Relaxed point defects in RaSnO3 (Pm-3m)

Each is one defect in a periodic cell, named by the atoms that it adds and removes. Nearby atoms may have rearranged, and its site needn't be the most stable one. Unless it was free, the lattice is the bulk crystal's, which may come from another functional.

O in place of one Sn atom (O37Ra12Sn11, charge -2), loosely relaxed in r2SCAN:
60
Lattice="4.1804 8.3609 4.1804 4.1804 4.1804 -8.3609 -4.1804 8.3609 -4.1804" pbc="T T T"
O 1.166 14.113 -10.885
Sn 2.05 10.367 -10.458
O 2.098 8.339 -10.436
O 2.044 12.404 -10.384
Ra 4.069 12.683 -8.458
Ra 4.012 16.566 -8.516
O 2.076 10.41 -8.355
O 2.17 6.26 -8.326
Ra 0.096 12.585 -8.31
O 2.069 14.626 -8.141
Sn -2.103 10.461 -6.35
Sn 1.972 6.267 -6.27
O 2.177 8.315 -6.286
O 6.223 8.565 -6.278
O 0.023 10.406 -6.299
Sn 2.109 10.443 -6.258
O 4.15 10.539 -6.299
Sn 6.232 10.517 -6.302
O 6.275 12.554 -6.257
O 4.159 18.766 -6.264
O 2.13 4.212 -6.243
O 2.056 12.508 -6.192
Sn 2.061 14.61 -6.194
O 4.222 14.627 -6.185
O 2.067 16.76 -6.191
O 4.247 6.304 -6.097
O -2.059 10.506 -4.372
O 2.092 2.122 -4.193
O 2.13 6.284 -4.219
Ra 4.31 8.332 -4.196
O 2.169 10.41 -4.207
Ra 4.16 12.528 -4.201
O 2.099 14.63 -4.168
Ra 4.178 16.721 -4.19
Ra -0.09 8.498 -4.063
O 6.254 10.527 -4.144
Ra -0.104 12.442 -4.049
O 2.077 4.215 -2.157
O -0.021 6.283 -2.123
Sn 2.093 6.294 -2.101
O 2.158 8.344 -2.122
O 0.192 10.448 -2.108
Sn 2.146 10.441 -2.106
O 4.197 10.484 -2.071
Sn 6.286 10.463 -2.088
O 2.151 12.574 -2.105
Sn 2.067 14.628 -2.089
O 0.01 14.679 -2.11
O 4.142 14.658 -2.096
O 2.091 16.709 -2.14
O 4.146 6.251 -2.006
Ra 0.022 16.649 -0.063
Ra 0.116 4.18 0.044
O 2.041 6.346 -0.038
Ra 4.154 8.347 -0.014
O 2.132 10.452 0.024
Ra 4.158 12.555 0.005
O 2.079 14.609 -0.007
Sn 2.093 10.453 2.085
O 4.16 10.451 2.059

O in place of one Sn atom (O37Ra12Sn11, charge -4), loosely relaxed in r2SCAN:
60
Lattice="4.1804 8.3609 4.1804 4.1804 4.1804 -8.3609 -4.1804 8.3609 -4.1804" pbc="T T T"
O 0.676 14.109 -10.634
Ra 0.198 12.703 -8.49
Ra 0.023 8.384 -8.375
O 2.163 6.255 -8.341
O 2.102 10.371 -8.344
O 2.125 14.666 -8.132
Sn -2.037 10.476 -6.384
O 0.049 10.498 -6.364
O 6.286 8.572 -6.253
Sn 2.098 10.442 -6.285
O 4.164 10.484 -6.284
O 4.185 18.751 -6.285
O 2.121 4.221 -6.238
Sn 1.931 6.312 -6.239
O 1.92 8.388 -6.247
O 2.119 12.516 -6.22
Sn 2.08 14.614 -6.19
O 4.229 14.633 -6.166
O 2.073 16.77 -6.189
O 3.872 6.715 -6.002
O -2.022 10.447 -4.446
O 2.107 2.111 -4.219
Ra 0.001 4.171 -4.155
O 1.91 6.301 -4.161
Ra -4.029 8.358 -4.187
O 2.181 10.446 -4.202
Ra 4.179 12.523 -4.213
O 2.071 14.608 -4.176
Ra 4.302 8.389 -4.146
O 6.263 10.536 -4.149
Ra -0.116 12.406 -4.083
Ra -0.126 8.505 -4.048
O 2.122 4.205 -2.172
O 4.124 14.583 -2.192
O 2.134 16.683 -2.193
Sn -2.049 6.145 -2.084
Sn 2.091 6.264 -2.101
O 4.155 6.273 -2.055
O -1.974 8.08 -2.118
O 2.165 8.347 -2.09
O 0.204 10.45 -2.103
Sn 2.161 10.447 -2.099
O 4.217 10.498 -2.053
Sn 6.323 10.489 -2.098
O 2.142 12.553 -2.126
Sn 2.071 14.613 -2.095
O 0.025 14.676 -2.118
O 0.046 6.138 -2.024
Ra -0.131 8.463 -0.137
Ra -0.15 12.393 -0.149
O 2.109 6.33 -0.026
Ra 4.176 8.356 -0.004
O 2.115 10.44 0.026
O 2.135 14.536 -0.045
Ra 0.19 4.012 0.14
O 4.174 10.434 2.015
Sn 2.082 6.343 2.067
O 2.095 8.37 2.093
Sn 2.109 10.438 2.102
O 2.098 12.493 2.088

O in place of one Sn atom (O37Ra12Sn11, charge +1, atomic moments summing to 2.6 μB), loosely relaxed in r2SCAN:
60
Lattice="4.1804 8.3609 4.1804 4.1804 4.1804 -8.3609 -4.1804 8.3609 -4.1804" pbc="T T T"
Sn 2.093 10.274 -10.425
O 0.042 10.505 -10.442
O 2.091 12.854 -10.293
O 2.083 14.198 -10.018
O 2.092 14.456 -8.672
O 2.088 10.498 -8.403
Ra -0.061 12.551 -8.359
Ra 4.211 4.291 -8.304
Ra 4.274 8.259 -8.259
Ra -0.003 8.363 -8.345
Sn -2.1 10.451 -6.357
O 0.059 14.621 -6.355
O 4.113 14.611 -6.369
O 2.108 16.668 -6.354
O 3.933 6.238 -6.269
Sn 1.961 6.296 -6.272
O -2.079 8.361 -6.281
O 2.033 8.404 -6.288
O 0.012 10.498 -6.335
Sn 2.09 10.476 -6.296
O 4.172 10.483 -6.295
O 2.082 12.573 -6.312
O 6.264 12.552 -6.265
O 6.238 16.652 -6.287
O -0.045 6.303 -6.236
O 6.259 8.521 -6.249
Sn 2.082 14.606 -6.093
O -2.075 10.455 -4.356
Ra 4.189 8.306 -4.277
Ra 0.005 4.177 -4.169
O 2.029 6.27 -4.156
O 2.149 10.479 -4.216
O 6.284 10.465 -4.172
Ra 4.174 12.525 -4.177
O 6.167 14.63 -4.222
O 2.093 18.787 -4.229
O -2.095 6.38 -4.089
Ra -0.023 8.481 -4.125
Ra -0.075 12.424 -4.076
O 2.092 14.623 -4.1
O 2.075 4.206 -2.113
O -0.048 6.33 -2.068
Sn 2.093 6.275 -2.098
O 2.172 8.333 -2.117
O 4.229 10.427 -2.102
Sn 6.301 10.436 -2.123
O 0.24 10.454 -2.122
Sn 2.207 10.452 -2.089
O 6.215 12.521 -2.093
O 0.016 14.664 -2.065
O 2.154 12.587 -2.022
Sn 2.07 14.655 -2.026
Ra -0.05 12.469 -0.109
O 2.13 6.289 -0.03
Ra 0.062 8.36 -0.024
Ra 4.184 8.357 0.006
O 2.136 10.425 0.018
Sn 2.106 6.346 2.089
Sn 2.085 10.432 2.079
O 4.163 10.446 2.063

O in place of one Sn atom (O37Ra12Sn11, charge -1, atomic moments summing to 0.9 μB), loosely relaxed in r2SCAN:
60
Lattice="4.1804 8.3609 4.1804 4.1804 4.1804 -8.3609 -4.1804 8.3609 -4.1804" pbc="T T T"
O 1.209 14.108 -10.882
Sn 2.049 10.367 -10.456
O 2.051 12.408 -10.367
Ra 4.077 12.66 -8.451
Ra 4.048 16.607 -8.486
Ra 0.004 8.368 -8.361
O 2.082 10.414 -8.353
O 2.155 6.263 -8.329
Ra 0.077 12.562 -8.321
O 2.03 14.633 -8.151
Sn -2.105 10.462 -6.353
O 2.127 4.21 -6.253
Sn 1.968 6.269 -6.269
O 2.184 8.315 -6.281
O 6.227 8.554 -6.274
O 0.024 10.411 -6.3
Sn 2.104 10.44 -6.263
O 4.157 10.519 -6.289
Sn 6.24 10.531 -6.294
O 6.266 12.562 -6.264
O 6.27 16.699 -6.26
O 4.156 18.766 -6.273
O 2.066 12.517 -6.201
O -0.011 14.611 -6.226
Sn 2.087 14.618 -6.174
O 4.207 14.63 -6.211
O 2.074 16.748 -6.2
O 4.288 6.287 -6.109
O -2.06 10.522 -4.374
O 2.095 2.12 -4.196
O 2.145 6.283 -4.222
Ra 4.284 8.344 -4.191
O 2.142 10.422 -4.198
O 6.252 10.508 -4.154
Ra 4.16 12.525 -4.188
O 2.097 14.63 -4.155
Ra -0.094 8.491 -4.069
Ra -0.106 12.437 -4.052
O 2.085 4.223 -2.161
O -0.019 6.282 -2.115
Sn 2.089 6.292 -2.112
O 2.152 8.345 -2.117
Sn 2.153 10.448 -2.091
O 0.18 10.462 -2.112
O 4.201 10.478 -2.072
Sn 6.285 10.458 -2.092
O 2.147 12.57 -2.096
Sn 2.065 14.627 -2.083
O -0.002 14.661 -2.103
O 4.138 14.662 -2.086
O 2.081 16.708 -2.132
Ra 0.008 16.66 -0.063
Ra 0.099 4.177 0.033
O 2.071 6.327 -0.036
Ra 4.159 8.355 -0.015
O 2.11 10.452 0.02
Ra 4.159 12.554 0.006
O 2.065 14.608 -0.004
Sn 2.089 10.455 2.086
O 4.155 10.455 2.053

O in place of one Sn atom (O37Ra12Sn11, charge -3, atomic moments summing to 0.9 μB), loosely relaxed in r2SCAN:
60
Lattice="4.1804 8.3609 4.1804 4.1804 4.1804 -8.3609 -4.1804 8.3609 -4.1804" pbc="T T T"
O 0.903 14.272 -10.811
O 2.112 8.322 -10.422
Ra 4.014 16.558 -8.518
Ra 0.013 8.372 -8.372
Ra 0.147 12.61 -8.394
O 2.19 6.247 -8.325
O 2.099 10.389 -8.341
O 2.085 14.633 -8.134
Sn -2.07 10.464 -6.363
Sn 1.958 6.29 -6.253
O 2.078 8.349 -6.282
O 6.238 8.575 -6.258
O 0.036 10.438 -6.346
Sn 2.098 10.436 -6.271
O 4.154 10.53 -6.282
O 4.172 18.743 -6.269
O 2.159 4.215 -6.237
O 2.074 12.51 -6.199
Sn 2.069 14.611 -6.185
O 4.227 14.624 -6.173
O 2.069 16.762 -6.195
O 4.027 6.523 -5.96
O -2.051 10.463 -4.412
O 2.101 2.108 -4.206
Ra -0.006 4.184 -4.161
O 2.044 6.303 -4.19
O 2.17 10.421 -4.204
Ra 4.166 12.528 -4.207
O 2.096 14.628 -4.168
Ra 4.292 8.392 -4.15
O 6.262 10.537 -4.147
Ra -0.133 12.407 -4.07
Ra -0.13 8.503 -4.04
O 2.112 4.207 -2.178
O 2.105 16.686 -2.163
Sn -2.084 6.161 -2.093
O 0.028 6.195 -2.095
Sn 2.092 6.278 -2.105
O -2.063 8.12 -2.099
O 2.163 8.349 -2.096
Sn 2.157 10.447 -2.098
O 0.199 10.45 -2.103
O 4.215 10.501 -2.06
Sn 6.31 10.475 -2.093
O 2.152 12.558 -2.132
Sn 2.068 14.612 -2.093
O 4.139 14.617 -2.141
O 0.014 14.668 -2.122
O 4.151 6.263 -2.027
Ra -0.134 8.474 -0.141
O 2.069 6.331 -0.034
Ra 4.163 8.352 -0.01
O 2.125 10.456 0.027
O 2.095 14.543 -0.035
Ra 0.089 16.666 -0.04
Ra 0.141 4.13 0.07
O 4.169 10.443 2.033
Sn 2.065 6.347 2.062
O 2.106 8.375 2.097
Sn 2.105 10.444 2.098

Ra in place of one O atom (O35Ra13Sn12, charge +2), loosely relaxed in r2SCAN:
60
Lattice="4.1804 8.3609 4.1804 4.1804 4.1804 -8.3609 -4.1804 8.3609 -4.1804" pbc="T T T"
O 2.074 8.382 -10.451
O 0.014 10.497 -10.431
O 2.022 12.605 -10.445
O 2.09 10.44 -8.361
O 2.049 14.635 -8.387
O 2.129 6.245 -8.336
O -2.083 10.45 -8.322
Ra 4.227 16.741 -8.273
Ra 0.014 12.314 -8.122
O 2.169 4.225 -6.267
Sn 1.513 6.233 -6.298
Ra 4.18 6.261 -6.272
O 2.15 8.279 -6.274
O 6.2 8.298 -6.274
O 4.165 10.378 -6.288
Sn 6.208 10.389 -6.302
O 2.109 12.5 -6.272
O 6.24 12.502 -6.285
O 0.033 14.593 -6.337
Sn 2.1 14.623 -6.285
O 4.181 14.622 -6.271
Sn 6.262 14.621 -6.257
O 2.116 16.741 -6.254
Sn -2.133 10.405 -6.222
O 0 10.369 -6.216
Sn 2.103 10.376 -6.248
Ra 0.028 12.549 -4.265
Ra 4.129 12.503 -4.269
O 2.127 6.262 -4.245
Ra -0.001 8.344 -4.181
O 2.174 10.437 -4.165
O 6.27 10.442 -4.18
O 2.024 14.6 -4.21
Ra 4.116 16.745 -4.223
Ra -0.032 4.15 -4.101
O -2.125 10.438 -4.117
Ra 4.245 8.552 -3.962
O 2.087 4.172 -2.091
Sn -2.104 6.328 -2.112
O 0 6.33 -2.142
Sn 2.134 6.3 -2.138
O 2.22 8.378 -2.084
O 0.342 10.312 -2.088
Sn -1.51 10.473 -2.066
Sn 2.284 10.483 -2.054
O 4.284 10.527 -2.056
Sn 6.332 10.494 -2.059
O 2.073 12.53 -2.091
O -0.106 14.545 -2.126
Sn 1.893 14.582 -2.125
O 3.838 14.701 -2.094
O 1.976 16.685 -2.095
O -0.031 2.102 -2.025
Ra -0.018 4.376 -0.229
Ra -0.06 16.513 -0.216
O 2.081 6.249 -0.038
Ra 0.064 8.313 0.042
Ra 4.181 8.349 0.001
O 2.154 10.462 0.031
O 2.006 14.624 -0.015

Ra in place of one O atom (O35Ra13Sn12, charge +4), loosely relaxed in r2SCAN:
60
Lattice="4.1804 8.3609 4.1804 4.1804 4.1804 -8.3609 -4.1804 8.3609 -4.1804" pbc="T T T"
Sn 2.075 10.51 -10.464
O 2.063 8.378 -10.433
O 0.001 10.535 -10.428
O 2.02 12.669 -10.438
O 2.045 14.639 -8.467
O 2.089 10.433 -8.358
O 2.137 6.242 -8.269
O -2.09 10.455 -8.335
Ra 4.241 16.747 -8.255
Ra 0.014 12.289 -8.101
O 0.021 14.581 -6.375
O 2.166 4.292 -6.272
Sn 1.483 6.24 -6.313
O 2.184 8.212 -6.282
O 6.179 8.24 -6.272
Sn 2.114 10.361 -6.252
O 4.182 10.364 -6.287
Sn 6.222 10.386 -6.303
O 2.112 12.5 -6.287
O 6.25 12.511 -6.276
Sn 2.095 14.624 -6.299
O 4.178 14.62 -6.275
Sn 6.263 14.621 -6.253
O 2.114 16.735 -6.274
Ra 4.186 6.198 -6.194
O -0.006 10.35 -6.205
Sn -2.139 10.405 -6.218
O 2.133 6.252 -4.309
Ra 4.121 12.5 -4.293
Ra 0.049 12.572 -4.272
Ra 0 8.346 -4.176
O 2.164 10.431 -4.188
O 6.272 10.445 -4.182
O 2.014 14.608 -4.218
Ra 4.094 16.751 -4.244
Ra -0.04 4.14 -4.09
O -2.152 10.445 -4.059
Ra 4.246 8.551 -3.971
O 2.092 4.164 -2.086
O 0.007 6.328 -2.141
Sn 2.13 6.289 -2.14
O 2.215 8.349 -2.101
O 0.343 10.304 -2.079
Sn -1.49 10.49 -2.082
Sn 2.279 10.481 -2.055
O 4.282 10.539 -2.075
Sn 6.32 10.503 -2.065
O 2.1 12.535 -2.095
O -0.101 14.519 -2.107
Sn 1.901 14.584 -2.126
O 3.833 14.79 -2.097
O 1.95 16.712 -2.086
O -0.026 2.118 -2.003
Ra -0.013 4.362 -0.214
Ra -0.064 16.521 -0.22
O 2.092 6.241 -0.029
Ra 4.178 8.351 -0.004
O 2.165 10.458 0.031
O 2.016 14.631 0.01
Ra 0.076 8.307 0.051

Ra in place of one O atom (O35Ra13Sn12, charge +3, atomic moments summing to 1 μB), loosely relaxed in r2SCAN:
60
Lattice="4.1804 8.3609 4.1804 4.1804 4.1804 -8.3609 -4.1804 8.3609 -4.1804" pbc="T T T"
Sn 2.069 10.513 -10.469
O 2.07 8.381 -10.442
O 0.002 10.514 -10.431
O 2.008 12.64 -10.442
O 2.089 10.441 -8.36
O 2.047 14.639 -8.428
O 2.134 6.246 -8.296
O -2.087 10.454 -8.328
Ra 4.234 16.747 -8.255
Ra 0.014 12.313 -8.121
O 0.028 14.588 -6.355
O 2.176 4.258 -6.27
Sn 1.508 6.23 -6.298
Ra 4.177 6.259 -6.262
O 2.161 8.244 -6.281
O 6.195 8.263 -6.272
Sn 2.111 10.37 -6.252
O 4.178 10.359 -6.289
Sn 6.221 10.385 -6.3
O 2.112 12.501 -6.28
O 6.245 12.506 -6.276
Sn 2.097 14.623 -6.292
O 4.18 14.623 -6.27
Sn 6.263 14.62 -6.25
O 2.11 16.738 -6.263
Sn -2.133 10.407 -6.22
O -0.001 10.367 -6.212
O 2.136 6.257 -4.277
Ra 4.124 12.496 -4.285
Ra 0.036 12.567 -4.27
Ra -0.001 8.347 -4.183
O 2.168 10.434 -4.177
O 6.27 10.441 -4.18
O 2.024 14.604 -4.213
Ra 4.106 16.755 -4.234
Ra -0.038 4.136 -4.091
O -2.138 10.445 -4.084
Ra 4.244 8.55 -3.963
O 2.088 4.17 -2.091
O 0 6.337 -2.148
Sn 2.133 6.295 -2.14
O 2.223 8.362 -2.091
O 0.335 10.286 -2.087
Sn -1.499 10.473 -2.067
Sn 2.271 10.479 -2.054
O 4.275 10.537 -2.066
Sn 6.32 10.499 -2.059
O 2.07 12.528 -2.09
O -0.096 14.537 -2.116
Sn 1.907 14.582 -2.126
O 3.848 14.715 -2.095
O 1.977 16.697 -2.087
O -0.027 2.106 -2.006
Ra -0.016 4.387 -0.241
Ra -0.065 16.516 -0.215
O 2.086 6.247 -0.032
Ra 4.181 8.351 0.001
O 2.155 10.458 0.033
O 2.011 14.629 -0.004
Ra 0.071 8.305 0.054

Sn in place of one O atom (O35Ra12Sn13, charge +2), loosely relaxed in r2SCAN:
60
Lattice="4.1804 8.3609 4.1804 4.1804 4.1804 -8.3609 -4.1804 8.3609 -4.1804" pbc="T T T"
O 0.036 10.459 -10.407
O 2.059 12.565 -10.444
O 2.14 10.405 -8.377
O -2.054 10.445 -8.321
O 2.045 14.648 -8.337
Ra 4.188 16.742 -8.349
Ra 0.069 12.373 -8.231
Sn 1.582 5.911 -6.701
O 4.155 14.61 -6.367
O 0.036 10.354 -6.251
Sn 2.139 10.405 -6.276
O 2.086 12.49 -6.29
Sn 2.107 14.614 -6.273
O 2.337 8.349 -6.215
Sn -2.092 10.421 -6.245
O 4.215 10.462 -6.25
O 0.066 14.654 -6.183
O 2.141 16.74 -6.211
Sn 3.685 6.755 -5.746
Ra 4.042 12.43 -4.368
O 6.131 14.619 -4.414
Ra 0.055 8.326 -4.192
O 2.115 10.452 -4.168
O 6.318 10.475 -4.168
Ra 0.01 12.54 -4.201
O 2.155 14.605 -4.193
Ra 4.163 16.746 -4.232
Ra 0 4.161 -4.139
O 2.4 6.317 -4.13
O -2.135 10.451 -4.145
Ra 4.334 8.713 -3.799
O 0.06 6.274 -2.179
O -0.005 2.102 -2.096
O 2.142 4.165 -2.102
Sn -2.069 6.28 -2.129
Sn 2.181 6.298 -2.077
O 2.131 8.392 -2.069
O 0.051 10.434 -2.095
Sn -1.94 10.467 -2.063
Sn 2.098 10.484 -2.079
O 6.222 12.397 -2.096
O 2.072 12.542 -2.107
O -2.076 12.555 -2.088
O -0.036 14.637 -2.118
Sn 1.979 14.616 -2.112
O 2.05 16.715 -2.084
Sn 6.344 10.428 -2.028
O 4.2 10.513 -2.02
O 3.981 14.67 -1.98
Ra 0.036 4.268 -0.189
Ra 0.008 16.679 -0.056
O 2.077 6.246 -0.023
Ra 0.018 8.33 -0.029
Ra 4.191 8.363 0.031
O 2.105 10.472 -0.04
O 2.025 14.657 -0.013
O 2.089 8.338 2.036
Sn 2.065 10.437 1.966
O 2.103 12.554 2.038
Sn 2.091 6.262 2.067

Sn in place of one O atom (O35Ra12Sn13, charge +4), loosely relaxed in r2SCAN:
60
Lattice="4.1804 8.3609 4.1804 4.1804 4.1804 -8.3609 -4.1804 8.3609 -4.1804" pbc="T T T"
O 0.038 10.482 -10.424
O 1.71 14.666 -8.524
O -2.069 10.436 -8.358
O 2.161 10.391 -8.375
Ra 4.175 16.75 -8.325
Ra 0.046 12.315 -8.247
Sn 1.735 6.141 -6.448
O 4.115 14.614 -6.389
O 2.159 4.201 -6.271
O 0.059 10.296 -6.281
Sn -2.091 10.402 -6.295
Sn 2.13 10.417 -6.279
Sn 6.217 10.445 -6.271
O 2.066 12.535 -6.31
O 6.248 12.534 -6.288
Sn 2.056 14.639 -6.268
O 2.115 16.747 -6.259
O 2.433 8.174 -6.234
O 5.89 8.188 -6.222
O 4.171 10.448 -6.207
Sn 4.156 6.811 -5.638
O 2.456 6.312 -4.337
Ra 4.09 12.55 -4.276
Ra 4.132 16.716 -4.251
Ra 0.06 8.311 -4.224
O -2.045 10.436 -4.212
O 2.074 10.455 -4.17
O 6.289 10.483 -4.16
Ra 0.034 12.558 -4.239
O 2.072 14.622 -4.186
O 6.201 14.612 -4.239
Ra 4.211 8.806 -3.739
O 0.069 6.259 -2.216
Sn -1.767 10.326 -2.229
O -0.003 2.094 -2.071
O 2.158 4.162 -2.139
Sn -2.066 6.245 -2.13
Sn 2.147 6.275 -2.093
O 4.189 6.325 -2.08
O -2.031 8.338 -2.123
O 2.089 8.386 -2.078
Sn 6.353 10.498 -2.053
O 2.097 12.56 -2.106
O -0.099 14.521 -2.103
Sn 1.974 14.613 -2.098
O 2.022 16.693 -2.092
O 0.12 10.531 -1.993
Sn 2.124 10.519 -2.038
O 4.228 10.58 -2.012
O 4.022 14.692 -2.031
Ra 0.016 4.234 -0.213
Ra -0.01 16.677 -0.067
O 2.052 6.215 0.003
Ra 0.045 8.309 0.01
O 2.124 10.462 0.002
Ra 4.16 12.508 0.034
O 2.035 14.623 -0.012
Ra 4.168 8.357 0.053
Sn 2.067 10.434 2.041
O 2.067 12.524 2.062

Sn in place of one O atom (O35Ra12Sn13, charge +6), loosely relaxed in r2SCAN:
60
Lattice="4.1804 8.3609 4.1804 4.1804 4.1804 -8.3609 -4.1804 8.3609 -4.1804" pbc="T T T"
O 0.06 10.451 -10.419
O 1.613 14.517 -8.64
O -2.062 10.435 -8.354
O 2.179 10.381 -8.35
Ra 4.176 16.763 -8.321
Ra 0.046 12.262 -8.226
Sn 1.719 6.082 -6.494
O 4.089 14.636 -6.391
O 2.325 4.217 -6.299
O 5.642 7.923 -6.32
O 2.609 7.959 -6.297
O 0.094 10.271 -6.27
Sn -2.098 10.399 -6.297
Sn 2.14 10.512 -6.28
Sn 6.216 10.572 -6.262
O 2.07 12.583 -6.291
O 6.22 12.588 -6.307
O 2.117 16.761 -6.268
O 4.179 10.422 -6.164
Sn 2.046 14.669 -6.197
Sn 4.133 6.912 -5.373
O 2.49 6.192 -4.408
Ra 0.077 8.28 -4.263
Ra 4.07 12.584 -4.276
O 6.221 14.593 -4.261
O -2.047 10.386 -4.243
O 2.061 10.466 -4.179
O 6.299 10.493 -4.172
Ra 0.006 12.568 -4.22
O 2.045 14.63 -4.161
Ra 4.15 16.729 -4.237
Ra -0.01 4.158 -4.128
Ra 4.216 8.958 -3.653
Sn -1.768 10.253 -2.285
O 0.088 6.286 -2.219
O 2.178 4.178 -2.116
Sn -2.059 6.235 -2.136
O 4.187 6.383 -2.14
O -2.079 8.306 -2.143
O 2.081 8.396 -2.091
O 2.074 12.573 -2.122
O -0.12 14.531 -2.089
Sn 1.98 14.62 -2.087
O 2.041 16.691 -2.112
Sn 2.152 6.28 -2.026
Sn 6.403 10.524 -2.032
O 0.081 10.566 -1.985
Sn 2.081 10.554 -2.017
O 4.247 10.671 -1.993
O 4.036 14.675 -2.043
Ra 0.003 4.216 -0.229
Ra 0.014 16.684 -0.087
O 2.05 6.217 0.049
Ra 0.029 8.334 -0.001
O 2.104 10.474 0
O 2.053 14.614 -0.017
Ra 4.179 8.394 0.056
Sn 2.07 10.463 2.034
O 2.065 12.533 2.049
O 4.18 10.451 2.082

Sn in place of one O atom (O35Ra12Sn13, charge +3, atomic moments summing to 0.9 μB), loosely relaxed in r2SCAN:
60
Lattice="4.1804 8.3609 4.1804 4.1804 4.1804 -8.3609 -4.1804 8.3609 -4.1804" pbc="T T T"
O 0.036 10.473 -10.425
O 1.723 14.68 -8.451
O -2.071 10.426 -8.355
O 2.163 10.39 -8.382
Ra 4.167 16.75 -8.33
Ra 0.049 12.314 -8.248
Sn 1.752 6.134 -6.467
O 4.12 14.61 -6.394
O 2.115 4.16 -6.268
O 0.047 10.306 -6.289
Sn -2.085 10.403 -6.295
Sn 2.133 10.412 -6.276
Sn 6.221 10.436 -6.274
O 2.054 12.522 -6.304
Sn 2.053 14.635 -6.276
O 2.414 8.26 -6.215
O 5.914 8.252 -6.215
O 4.177 10.505 -6.207
O 2.117 16.752 -6.248
Sn 4.134 6.781 -5.674
O 2.461 6.327 -4.271
Ra 4.091 12.538 -4.279
O 6.181 14.614 -4.281
Ra 4.139 16.717 -4.252
Ra 0.065 8.31 -4.227
O -2.022 10.43 -4.229
O 2.067 10.469 -4.158
O 6.296 10.48 -4.16
Ra 0.026 12.552 -4.237
O 2.092 14.618 -4.19
Ra 4.209 8.792 -3.754
O 0.078 6.243 -2.222
Sn -1.796 10.326 -2.22
O 0.004 2.098 -2.08
O 2.158 4.159 -2.138
Sn -2.064 6.241 -2.134
Sn 2.151 6.276 -2.095
O -2.004 8.31 -2.116
O 2.08 8.39 -2.073
Sn 6.345 10.483 -2.051
O 2.099 12.56 -2.101
O -0.085 14.524 -2.111
Sn 1.982 14.613 -2.102
O 2.021 16.691 -2.094
O 4.185 6.326 -2.01
O 0.105 10.533 -1.993
Sn 2.117 10.514 -2.045
O 4.214 10.563 -2.01
O 4.033 14.688 -2.04
Ra 0.015 4.239 -0.214
Ra -0.014 16.673 -0.068
O 2.042 6.222 -0.002
Ra 0.04 8.304 0.006
Ra 4.168 8.353 0.048
O 2.122 10.465 -0.005
Ra 4.17 12.507 0.024
O 2.034 14.62 -0.019
Sn 2.067 10.43 2.027
O 2.073 12.529 2.05
O 2.085 8.345 2.065

Sn in place of one O atom (O35Ra12Sn13, charge +5, atomic moments summing to 0.8 μB), loosely relaxed in r2SCAN:
60
Lattice="4.1804 8.3609 4.1804 4.1804 4.1804 -8.3609 -4.1804 8.3609 -4.1804" pbc="T T T"
O 0.043 10.472 -10.425
O 1.654 14.623 -8.579
O -2.066 10.436 -8.357
O 2.167 10.384 -8.368
Ra 4.176 16.753 -8.325
Ra 0.049 12.297 -8.247
Sn 1.724 6.118 -6.465
O 4.105 14.622 -6.387
O 2.205 4.204 -6.277
O 2.513 8.096 -6.26
O 5.786 8.086 -6.257
O 0.076 10.285 -6.278
Sn -2.094 10.399 -6.299
Sn 2.137 10.453 -6.282
Sn 6.213 10.499 -6.266
O 2.067 12.553 -6.308
O 6.239 12.555 -6.287
O 2.114 16.744 -6.262
O 4.174 10.44 -6.195
Sn 2.053 14.643 -6.232
Sn 4.154 6.87 -5.565
O 2.498 6.282 -4.378
Ra 4.075 12.56 -4.28
Ra 0.07 8.298 -4.245
O -2.056 10.419 -4.221
O 2.07 10.455 -4.176
O 6.288 10.481 -4.165
Ra 0.031 12.561 -4.232
O 2.061 14.626 -4.172
O 6.22 14.607 -4.242
Ra 4.134 16.722 -4.248
Ra 4.209 8.862 -3.699
Sn -1.762 10.293 -2.253
O 0.08 6.268 -2.219
O -0.001 2.095 -2.08
O 2.166 4.171 -2.135
Sn -2.068 6.234 -2.134
Sn 2.155 6.279 -2.058
O 4.19 6.347 -2.09
O -2.048 8.325 -2.123
O 2.086 8.389 -2.08
O 2.091 12.568 -2.111
O -0.112 14.517 -2.093
Sn 1.976 14.617 -2.091
O 2.028 16.694 -2.095
O 0.105 10.547 -1.995
Sn 2.105 10.537 -2.028
Sn 6.373 10.502 -2.044
O 4.233 10.611 -1.997
O 4.028 14.689 -2.037
Ra 0.009 4.235 -0.228
Ra -0.001 16.67 -0.075
O 2.052 6.214 0.027
Ra 0.042 8.318 0.01
O 2.114 10.463 0.002
Ra 4.155 12.512 0.035
O 2.044 14.622 -0.012
Ra 4.172 8.366 0.071
Sn 2.07 10.442 2.037
O 2.066 12.523 2.057

Sn in place of one Ra atom (O36Ra11Sn13, charge +2), loosely relaxed in r2SCAN:
60
Lattice="4.1804 8.3609 4.1804 4.1804 4.1804 -8.3609 -4.1804 8.3609 -4.1804" pbc="T T T"
O 2.092 12.54 -10.402
Ra 0.016 8.374 -8.361
O 2.109 10.43 -8.378
Ra 0.038 12.525 -8.38
O 2.093 14.649 -8.367
O 2.557 4.18 -6.661
Sn 2.156 6.288 -6.276
O 4.212 6.43 -6.262
O 2.041 8.345 -6.317
O -1.86 8.361 -6.331
Sn 2.078 10.444 -6.3
O 4.166 10.394 -6.275
Sn 6.2 10.403 -6.326
O 0.012 10.516 -6.291
O 2.122 12.552 -6.285
O -0.023 14.579 -6.288
Sn 2.059 14.64 -6.29
O 4.157 14.698 -6.258
Sn 6.203 14.68 -6.33
O 2.02 16.743 -6.319
Sn -2.072 10.395 -6.208
O 6.155 12.547 -6.162
O 4.2 18.657 -6.244
Sn 7.498 12.542 -4.555
O 2.031 2.143 -4.175
Ra 0.003 4.212 -4.181
O -1.988 6.229 -4.161
O 2.116 6.173 -4.212
Ra 0.005 8.366 -4.15
Ra 4.169 8.354 -4.179
O -1.994 10.484 -4.154
O 2.089 10.453 -4.194
O 6.348 10.683 -4.221
Ra 0.002 12.509 -4.21
Ra 4.01 12.56 -4.179
O 6.366 14.403 -4.229
O 2.004 14.657 -4.147
O -1.952 4.147 -2.078
O 1.968 4.123 -2.068
Sn -2.096 6.306 -2.109
O 0.025 6.307 -2.077
Sn 2.088 6.251 -2.103
O 2.159 8.364 -2.111
Sn -2.093 10.42 -2.106
O 0.022 10.42 -2.052
Sn 6.317 10.443 -2.084
Sn 2.088 10.461 -2.104
O 4.223 10.593 -2.127
O -1.963 12.576 -2.055
O 1.97 12.603 -2.084
O 4.262 14.492 -2.121
Sn 2.11 14.701 -2.028
O -0.041 15.148 -1.721
Ra 0.007 4.167 -0.013
O 2.164 6.298 0.015
Ra -0.029 8.356 -0.041
Ra 4.2 8.367 -0.049
O 2.168 10.431 0.006
Ra -0.005 12.561 -0.016
O 4.147 9.946 2.436
